Relaxed surfaces of Ba7Ru8O32 (P-4)

Miller indices refer to the conventional cell with roughly a = 5.6 Å, c = 25.6 Å. A slab's termination, or an adsorbate's site, needn't be the most stable one. Unless it was free, the lattice is the bulk crystal's, which may come from another functional.

A (001) slab (7 Ba, 32 O and 8 Ru atoms, net moment 2 μB), relaxed in r2SCAN with the first 29 atoms held:
47
Lattice="5.5878 0 0 0 5.5878 0 0 0 40.1699" pbc="T T F"
Ru 0 2.794 12.118
O 0.666 1.48 13.095
O 4.922 4.107 13.095
O 3.437 1.462 14.312
O 2.151 4.126 14.312
Ba 0 0 15.316
Ru 2.794 2.794 15.287
O 1.467 2.156 16.275
O 4.121 3.431 16.275
O 4.124 0.639 17.543
O 1.464 4.948 17.543
Ru 2.794 0 18.523
Ba 0 2.794 18.515
O 2.153 1.33 19.501
O 3.435 4.257 19.501
O 4.947 1.329 20.753
O 0.641 4.259 20.753
Ru 0 0 21.734
Ba 2.794 2.794 21.734
O 1.329 0.641 22.715
O 4.259 4.947 22.715
O 4.257 2.153 23.967
O 1.33 3.435 23.967
Ru 0 2.794 24.945
Ba 2.794 0 24.953
O 0.639 1.464 25.925
O 4.948 4.124 25.925
O 3.431 1.467 27.193
O 2.156 4.121 27.193
O 4.925 1.21 7.925
O 0.662 4.378 7.925
Ru 0 0 8.888
O 1.228 0.664 9.884
O 4.36 4.924 9.884
O 4.299 2.11 11.18
O 1.289 3.478 11.18
Ba 2.794 0 12.036
Ba 0 0 28.15
Ru 2.794 2.794 28.18
O 1.461 2.13 29.147
O 4.127 3.457 29.147
O 4.123 0.74 30.344
O 1.465 4.847 30.344
Ru 2.794 0 31.285
Ba 0 2.794 31.332
O 2.056 1.252 32.272
O 3.532 4.336 32.272

A (102) slab (21 Ba, 96 O and 24 Ru atoms, net moment 6.9 μB), relaxed in r2SCAN with the first 47 atoms held:
141
Lattice="5.5878 0 0 0 27.9327 0 0 0 29.9311" pbc="T T F"
Ba 0 27.418 13.021
Ba 2.794 6.545 13.054
Ba 0 13.563 13.069
Ba 2.794 20.622 13.103
O 4.126 1.833 13.344
O 1.189 22.79 13.295
O 1.329 8.853 13.362
O 4.121 15.871 13.381
O 2.156 3.905 13.502
O 4.947 10.926 13.517
O 2.151 17.948 13.53
O 4.897 24.885 13.666
O 4.948 5.069 14.007
O 2.153 12.074 14.016
O 4.922 19.056 14.034
O 2.115 26.055 14.06
Ru 2.794 2.469 14.323
Ru 0 9.495 14.342
Ru 0 23.461 14.342
Ru 2.794 16.521 14.361
O 1.462 1.318 14.523
O 4.259 8.34 14.537
O 1.467 15.361 14.55
O 4.398 22.237 14.561
O 1.33 6.587 15.422
O 4.124 13.592 15.433
O 1.296 20.54 15.375
O 4.107 27.541 15.397
Ru 0 5.434 15.618
Ru 2.794 12.438 15.627
Ru 0 19.426 15.629
Ru 2.794 26.379 15.616
O 0.691 23.933 15.846
O 3.431 2.843 15.935
O 0.641 9.862 15.953
O 3.437 16.882 15.972
O 0.639 4.004 16.445
O 0.666 18.005 16.442
O 3.473 25.018 16.436
O 3.435 11.009 16.455
O 4.257 6.074 16.597
O 1.464 13.08 16.605
O 4.291 19.997 16.619
O 1.48 27.008 16.617
Ba 0 1.377 16.895
Ba 2.794 8.377 16.903
Ba 0 15.377 16.91
O 0.011 26.928 7.437
O 1.081 10.637 8.13
O 3.881 17.663 8.166
O 2.087 25.142 8.23
O 3.94 3.624 8.258
O 2.395 6.047 8.312
Ba 2.776 8.604 8.309
O 5.178 13.094 8.288
Ba 0.012 15.653 8.317
O 2.551 20.206 8.419
Ba 5.492 1.436 8.453
O 2.709 0.574 8.721
Ba 3.164 22.809 8.727
Ru 0.606 25.908 8.722
O 5.231 7.482 8.814
O 2.453 14.509 8.822
O 5.501 21.496 8.88
Ru 5.581 11.602 9.114
O 5.054 24.654 9.093
Ru 2.768 4.557 9.151
Ru 2.819 18.652 9.155
O 1.292 3.596 9.344
O 1.307 17.716 9.342
O 4.11 10.616 9.368
O 0.818 27.032 10.096
Ru 2.766 0.437 10.487
Ru 0.03 7.62 10.523
O 1.424 8.736 10.508
Ru 2.849 14.642 10.529
O 4.258 15.737 10.519
Ru 0.216 21.693 10.598
O 4.221 1.516 10.662
O 0.678 11.962 10.716
O 1.502 22.862 10.682
O 3.42 4.936 10.759
O 3.469 18.888 10.788
O 4.236 22.208 11.216
O 0.628 6.166 11.327
O 3.45 13.19 11.342
O 3.4 26.957 11.266
O 1.537 1.327 11.414
O 4.203 8.27 11.368
O 1.439 15.298 11.373
O 0.711 20.21 11.428
Ba 5.584 3.543 11.802
Ba 2.812 10.623 11.807
Ba 0.046 17.64 11.832
Ba 2.793 4.274 18.147
Ba 5.568 11.322 18.157
Ba 2.746 18.465 18.211
Ba 0.042 25.098 18.164
O 1.38 6.636 18.543
O 4.065 13.638 18.496
O 4.187 27.473 18.484
O 2.205 1.658 18.579
O 4.946 8.724 18.621
O 2.139 15.805 18.639
O 1.191 20.676 18.622
O 4.843 22.676 19.119
O 4.84 16.901 19.153
O 4.956 2.955 19.26
O 2.127 9.979 19.255
Ru 2.822 0.209 19.391
Ru 5.574 7.278 19.425
Ru 2.732 14.336 19.427
O 4.183 6.158 19.471
O 1.314 13.245 19.48
O 1.417 27.042 19.516
Ru 5.561 21.223 19.708
O 4.358 19.992 19.776
O 2.004 24.022 19.759
O 1.238 18.332 20.521
O 1.508 4.338 20.573
O 4.305 11.308 20.583
O 4.378 25.314 20.658
Ru 2.831 10.327 20.85
Ru 5.499 17.261 20.756
Ru 0.049 3.34 20.858
O 3.301 0.441 21.064
O 0.412 7.447 21.12
O 3.235 14.451 21.106
O 0.623 21.559 21.229
Ru 2.959 24.359 21.157
O 0.537 15.774 21.422
O 0.52 1.884 21.71
Ba 2.842 6.301 21.679
O 3.253 8.846 21.683
Ba 0.017 13.26 21.717
O 4.241 17.774 21.761
Ba 0.152 27.286 21.756
O 4.56 4.301 21.858
O 1.772 11.306 21.856
O 3.514 23.04 22.054
O 2.054 25.449 22.196

A (113) slab (21 Ba, 96 O and 24 Ru atoms, net moment 6.6 μB), relaxed in r2SCAN with the first 70 atoms held:
141
Lattice="7.9023 0 0 3.9512 28.2107 0 0 0 29.423" pbc="T T F"
O 1.487 1.416 12.214
O 3.37 3.573 12.215
Ba 9.878 23.551 12.22
Ru 5.927 23.629 12.256
O 4.527 24.708 12.251
O 6.414 8.417 12.384
O 3.465 6.939 12.595
O 9.232 18.823 12.597
Ru 7.902 19.91 12.711
O 6.513 11.793 12.77
O 8.389 13.956 12.77
O 5.49 22.207 13.137
O 7.326 24.323 13.082
Ru 5.927 16.191 13.166
Ba 9.878 16.269 13.202
O 4.53 17.209 13.157
O 6.415 0.926 13.272
O 7.415 27.648 13.471
Ba 3.951 12.459 13.615
Ru 7.902 12.485 13.627
O 6.509 4.289 13.65
O 8.389 6.45 13.652
O 9.292 11.383 13.655
O 7.323 16.842 13.949
O 4.534 9.813 14.029
O 5.469 14.716 14.026
Ba 1.976 8.725 14.064
Ru 5.927 8.718 14.06
O 10.314 21.721 14.188
O 7.55 20.29 14.352
O 1.393 3.88 14.533
Ba 3.951 4.974 14.504
Ru 7.902 4.974 14.504
O 10.457 24.995 14.529
O 4.439 27.155 14.535
Ba 1.976 1.223 14.944
Ru 5.927 1.23 14.947
O 4.533 2.323 14.916
O 5.44 7.245 14.915
O 7.319 9.402 14.916
O 2.434 14.232 15.071
O 7.415 12.783 15.304
O 5.348 24.585 15.413
Ru 3.951 25.675 15.381
Ba 7.902 25.701 15.393
O 2.622 17.459 15.542
O 4.304 19.747 15.525
O 7.321 1.913 15.801
Ba 5.927 21.891 15.806
Ru 9.878 21.969 15.842
O 8.478 23.048 15.837
O 9.389 27.967 15.8
O 2.463 6.756 15.97
O 7.416 5.279 16.18
O 5.281 17.163 16.182
Ru 3.951 18.25 16.297
O 2.562 10.133 16.355
O 4.438 12.296 16.355
O 8.481 15.549 16.742
O 9.441 20.547 16.723
O 3.375 22.663 16.668
Ru 9.878 14.531 16.752
Ba 5.927 14.608 16.788
O 6.415 27.477 16.857
O 11.366 25.987 17.056
O 2.558 2.628 17.236
O 4.438 4.79 17.238
O 5.34 9.723 17.24
Ru 3.951 10.824 17.213
Ba 7.902 10.798 17.201
O 8.679 15.984 8.113
O 2.423 9.924 8.859
O 2.59 18.187 8.966
O 4.445 15.54 9.23
Ru 8.997 17.318 9.191
O 2.567 13.328 9.304
O 7.534 18.265 9.297
O 2.491 2.44 9.734
O 5.392 12.974 10.032
Ru 3.964 14.061 10.043
Ba 7.936 14.059 10.035
O 2.637 5.966 10.076
O 4.652 8.053 10.128
Ba 5.037 17.89 10.177
O 8.295 11.396 10.317
Ru 1.872 10.379 10.408
Ba 5.759 10.393 10.607
O 6.32 23.282 10.628
O 9.18 16.371 10.695
Ru 4.018 6.621 10.922
O 6.622 26.725 10.932
O 4.734 0.543 11.031
O 5.438 5.51 10.96
Ba 8.023 6.534 11.031
O 8.384 3.889 11.248
Ru 1.982 2.89 11.3
O 1.258 8.919 11.275
O 3.244 10.962 11.404
Ba 5.806 2.91 11.456
O 6.317 15.893 11.461
O 3.539 14.412 11.736
O 9.407 26.188 11.839
Ru 8.006 27.328 11.809
O 6.521 19.207 11.935
O 8.358 21.39 11.91
Ba 4.109 27.304 11.932
Ba 5.746 7.123 17.524
O 9.337 13.028 17.475
O 3.393 15.139 17.529
Ru 1.867 7.058 17.633
O 8.363 8.194 17.596
O 6.188 20.043 17.842
O 3.518 18.631 17.93
Ba 8.018 3.272 17.996
Ru 3.946 3.313 18.148
O 6.551 23.382 18.102
O 5.436 2.296 18.193
O 8.641 25.415 18.182
O 1.206 5.627 18.415
Ba 9.724 27.855 18.416
O 0.47 0.653 18.508
O 3.239 7.679 18.513
Ru 5.833 27.744 18.532
O 3.528 11.203 18.826
Ba 4.02 23.965 18.851
Ru 7.958 23.979 19.036
O 9.377 22.87 19.102
O 6.619 15.598 19.176
Ba 9.61 20.19 19.271
O 5.232 26.281 19.293
O 3.266 0.175 19.387
Ru 5.71 20.223 19.5
O 4.303 21.318 19.54
O 8.296 17.9 19.628
O 3.444 3.75 19.72
O 9.282 15.305 19.807
Ru 7.918 16.274 20.093
O 7.106 20.922 20.276
O 5.291 18.814 20.35
O 7.482 24.427 20.612
O 7.478 16.287 21.726
